Relaxed structures: Cmcm VB(010) on Pm-3m RuAl(100)

5 cells of VB(010) on 5 of RuAl(100), with [20-1] along [012]; the film is strained by +0.8% and −1.7% in the plane and +0.3% along its normal. The learned potential PET-MAD placed the film on the substrate, for up to three pairs of terminations. DFT then relaxed up to 6 Å on each side of the interface, with the rest of the substrate held and the rest of the film rigid, and the same atoms of each slab alone.

The interface (20 Al, 30 B, 20 Ru and 30 V atoms), relaxed in r2SCAN+rVV10:
100
Lattice="2.9786 5.9573 0 -5.9573 2.9786 0 0 0 35.84" pbc="T T F"
Al -1.488 1.491 6.656
Al -4.467 4.469 6.656
Al -1.488 4.469 6.656
Al 1.49 4.469 6.656
Al -1.488 7.448 6.656
Ru -2.978 2.977 7.922
Ru 0.001 2.977 7.922
Ru -2.978 5.956 7.922
Ru 0.001 5.956 7.922
Ru -2.978 8.934 7.922
Al -1.488 1.489 9.479
Al -4.467 4.468 9.479
Al -1.488 4.468 9.479
Al 1.491 4.468 9.479
Al -1.488 7.446 9.479
Ru 0 0 10.929
Ru -2.978 2.978 10.929
Ru 0 2.978 10.929
Ru -2.978 5.957 10.929
Ru 0 5.957 10.929
Al -1.492 1.494 12.423
Al -4.468 4.468 12.418
Al -1.487 4.463 12.423
Al 1.491 4.469 12.42
Al -1.491 7.446 12.42
Ru -5.941 2.991 13.913
Ru -2.986 2.992 13.928
Ru 0.006 2.967 13.928
Ru -2.997 5.946 13.914
Ru -0.001 5.958 13.908
Al -1.442 1.467 15.344
Al 1.5 4.44 15.324
Al -1.539 4.493 15.346
Al -1.503 7.477 15.324
Al -4.468 4.469 15.497
Ru -0.001 5.959 16.804
Ru -2.871 2.812 16.969
Ru -0.109 3.145 16.968
Ru 2.896 5.872 16.973
Ru -2.903 6.048 16.975
B 1.032 4.718 18.117
B -1.018 7.195 18.135
B -1.486 2.979 18.581
B 0.285 0.643 18.783
B -3.256 5.316 18.786
V -1.174 5.061 18.994
V 1.181 6.854 18.993
V 0.651 2.683 19.157
V -3.623 3.276 19.159
V -2.976 7.448 19.184
V 0.901 4.764 20.721
V -0.895 7.152 20.721
V 0.287 0.598 20.849
V -1.486 2.98 20.773
V -3.259 5.361 20.85
B -1.176 5.07 21.423
B 1.183 6.847 21.423
B 0.599 2.687 21.466
B -3.572 3.273 21.467
B -2.975 7.448 21.471
B -2.685 2.079 22.454
B -0.288 3.881 22.453
B -4.465 4.469 22.502
B 2.068 5.653 22.469
B -2.062 6.264 22.469
V 0.003 5.958 23.149
V -0.601 1.789 23.156
V -4.764 2.382 23.16
V -2.371 4.171 23.156
V -4.166 6.556 23.16
V -2.678 2.086 24.786
V -0.295 3.873 24.786
V -4.465 4.469 24.786
V 2.088 5.661 24.786
V -2.082 6.256 24.786
B -0.592 1.788 25.465
B -4.762 2.384 25.465
B -2.379 4.171 25.465
B 0.004 5.958 25.465
B -4.166 6.554 25.465
B -1.485 2.979 26.494
B -5.655 3.574 26.494
B 0.898 4.766 26.494
B -3.272 5.362 26.494
B -0.89 7.149 26.494
V -1.783 0.893 27.123
V 0.599 2.68 27.123
V -3.571 3.276 27.123
V -1.188 5.063 27.123
V -2.975 7.446 27.123
V -1.485 2.98 28.877
V -5.655 3.576 28.877
V 0.898 4.767 28.877
V -3.272 5.363 28.877
V -0.889 7.15 28.877
B -1.782 0.893 29.234
B 0.601 2.68 29.234
B -3.57 3.276 29.234
B -1.186 5.063 29.234
B -2.974 7.446 29.234

The strained slab of Cmcm VB(010) alone (30 B and 30 V atoms), relaxed in r2SCAN+rVV10:
60
Lattice="2.9786 5.9573 0 -5.9573 2.9786 0 0 0 24" pbc="T T F"
B 0.297 0.601 6.665
B -1.49 2.984 6.665
B 0.893 4.771 6.664
B -3.277 5.367 6.665
B -0.894 7.154 6.665
V -1.788 0.899 7.099
V 0.595 2.686 7.099
V -3.575 3.282 7.099
V -1.192 5.069 7.099
V -2.979 7.452 7.099
V 0.297 0.601 8.837
V -1.49 2.983 8.837
V 0.893 4.771 8.837
V -3.277 5.366 8.837
V -0.895 7.154 8.837
B -1.788 0.898 9.464
B 0.595 2.686 9.464
B -3.575 3.281 9.464
B -1.192 5.069 9.464
B -2.98 7.451 9.464
B -2.682 2.09 10.503
B -0.299 3.877 10.503
B -4.469 4.473 10.503
B 2.084 5.664 10.503
B -2.086 6.26 10.503
V -0.597 1.792 11.185
V -4.767 2.388 11.185
V 1.786 3.579 11.185
V -2.384 4.175 11.185
V -0.001 5.962 11.185
V -2.682 2.09 12.817
V -0.299 3.877 12.817
V -4.469 4.473 12.817
V 2.084 5.665 12.817
V -2.086 6.26 12.817
B -0.596 1.792 13.496
B -4.766 2.388 13.496
B 1.787 3.579 13.496
B -2.384 4.175 13.496
B -0.001 5.962 13.496
B 0.298 0.599 14.524
B -1.49 2.982 14.524
B 0.893 4.769 14.524
B -3.277 5.365 14.524
B -0.894 7.152 14.524
V -1.788 0.897 15.154
V 0.595 2.684 15.154
V -3.575 3.28 15.154
V -1.192 5.067 15.154
V -2.979 7.45 15.154
V 0.298 0.601 16.907
V -1.489 2.984 16.907
V 0.894 4.771 16.907
V -3.276 5.367 16.907
V -0.893 7.154 16.907
B -1.786 0.897 17.265
B 0.596 2.684 17.265
B -3.574 3.28 17.265
B -1.191 5.067 17.265
B -2.978 7.45 17.265

The interface (20 Al, 30 B, 20 Ru and 30 V atoms), relaxed in r2SCAN+rVV10:
100
Lattice="2.9786 5.9573 0 -5.9573 2.9786 0 0 0 35.84" pbc="T T F"
Al -1.488 1.491 6.765
Al -4.467 4.469 6.765
Al -1.488 4.469 6.765
Al 1.49 4.469 6.765
Al -1.488 7.448 6.765
Ru -2.978 2.977 8.031
Ru 0.001 2.977 8.031
Ru -2.978 5.956 8.031
Ru 0.001 5.956 8.031
Ru -2.978 8.934 8.031
Al -1.488 1.489 9.589
Al -4.467 4.468 9.589
Al -1.488 4.468 9.589
Al 1.491 4.468 9.589
Al -1.488 7.446 9.589
Ru 0 0 11.038
Ru -2.978 2.978 11.038
Ru 0 2.978 11.038
Ru -2.978 5.957 11.038
Ru 0 5.957 11.038
Al -1.499 1.471 12.528
Al -4.461 4.476 12.522
Al -1.483 4.457 12.506
Al 1.516 4.463 12.53
Al -1.477 7.443 12.53
Ru -5.926 2.981 14.018
Ru -2.978 3 14.044
Ru -0.002 2.977 13.994
Ru -0.009 5.914 14.034
Ru -2.913 5.917 14.051
Al -1.539 1.566 15.367
Al 1.538 4.359 15.361
Al -4.378 4.452 15.498
Al -1.457 7.434 15.484
Al -1.475 4.428 15.618
Ru 0.122 2.845 16.949
Ru 2.777 6.052 16.873
Ru 0.26 5.827 16.968
Ru -2.877 6.124 17.139
Ru -3.046 2.845 17.166
V -1.292 2.173 18.826
V 1.051 4.001 18.805
V -5.405 2.752 18.9
V -3.074 4.55 18.876
V -0.748 6.341 18.884
B 1.385 6.051 19.547
B -2.809 6.641 19.545
B 0.804 1.884 19.582
B -3.357 2.464 19.55
B -1.017 4.261 19.638
B -2.477 1.278 20.531
B -0.1 3.072 20.544
B 2.271 4.859 20.524
B -4.259 3.673 20.572
B -1.905 5.448 20.581
V -0.399 0.984 21.22
V -2.181 3.36 21.247
V 0.196 5.16 21.234
V -3.987 5.757 21.232
V -1.592 7.536 21.238
V -2.484 1.279 22.881
V -0.1 3.067 22.883
V -4.269 3.662 22.885
V 2.284 4.856 22.879
V -1.89 5.453 22.888
B -0.398 0.983 23.565
B -2.186 3.366 23.565
B 0.197 5.153 23.565
B -3.973 5.749 23.565
B -1.59 7.536 23.565
B -1.292 2.175 24.569
B -5.462 2.77 24.569
B 1.091 3.962 24.569
B -3.079 4.558 24.569
B -0.696 6.345 24.569
V 0.793 1.877 25.243
V -3.377 2.473 25.243
V -0.994 4.26 25.243
V 1.389 6.047 25.243
V -2.781 6.643 25.243
V -1.291 2.174 26.875
V -5.461 2.77 26.875
V 1.092 3.961 26.875
V -3.078 4.557 26.875
V -0.695 6.344 26.875
B 0.794 1.876 27.568
B -3.376 2.472 27.568
B -0.993 4.259 27.568
B 1.39 6.046 27.568
B -2.78 6.642 27.568
B -2.482 1.278 28.572
B -0.099 3.066 28.572
B -4.269 3.661 28.572
B 2.284 4.853 28.572
B -1.886 5.449 28.572
V -0.397 0.982 29.149
V -2.184 3.365 29.149
V 0.199 5.152 29.149
V -3.971 5.748 29.149
V -1.588 7.535 29.149

The strained slab of Cmcm VB(010) alone (30 B and 30 V atoms), relaxed in r2SCAN+rVV10:
60
Lattice="2.9786 5.9573 0 -5.9573 2.9786 0 0 0 24" pbc="T T F"
V -1.2 2.111 6.855
V -5.37 2.706 6.855
V 1.183 3.898 6.855
V -2.987 4.494 6.855
V -0.604 6.281 6.855
B 0.886 1.813 7.487
B -3.285 2.408 7.487
B -0.902 4.196 7.487
B 1.481 5.983 7.487
B -2.689 6.579 7.487
B -2.391 1.217 8.473
B -0.008 3.004 8.473
B -4.178 3.6 8.473
B 2.375 4.791 8.473
B -1.795 5.387 8.473
V -0.306 0.919 9.164
V -2.093 3.302 9.164
V 0.29 5.089 9.164
V -3.88 5.685 9.164
V -1.497 7.472 9.164
V -2.391 1.217 10.821
V -0.008 3.004 10.821
V -4.178 3.6 10.821
V 2.375 4.791 10.821
V -1.795 5.387 10.821
B -0.306 0.919 11.499
B -2.093 3.302 11.499
B 0.29 5.089 11.499
B -3.88 5.685 11.499
B -1.497 7.472 11.499
B -1.2 2.111 12.503
B -5.37 2.706 12.503
B 1.183 3.898 12.503
B -2.987 4.494 12.503
B -0.604 6.281 12.503
V 0.885 1.813 13.178
V -3.285 2.409 13.178
V -0.902 4.196 13.178
V 1.481 5.983 13.178
V -2.689 6.579 13.178
V -1.198 2.11 14.81
V -5.368 2.706 14.81
V 1.185 3.897 14.81
V -2.985 4.493 14.81
V -0.602 6.28 14.81
B 0.887 1.812 15.502
B -3.284 2.408 15.502
B -0.901 4.195 15.502
B 1.482 5.982 15.502
B -2.688 6.578 15.502
B -2.389 1.214 16.506
B -0.007 3.002 16.506
B -4.177 3.597 16.506
B 2.376 4.789 16.506
B -1.794 5.385 16.506
V -0.305 0.918 17.084
V -2.092 3.301 17.084
V 0.291 5.088 17.084
V -3.879 5.684 17.084
V -1.496 7.471 17.084
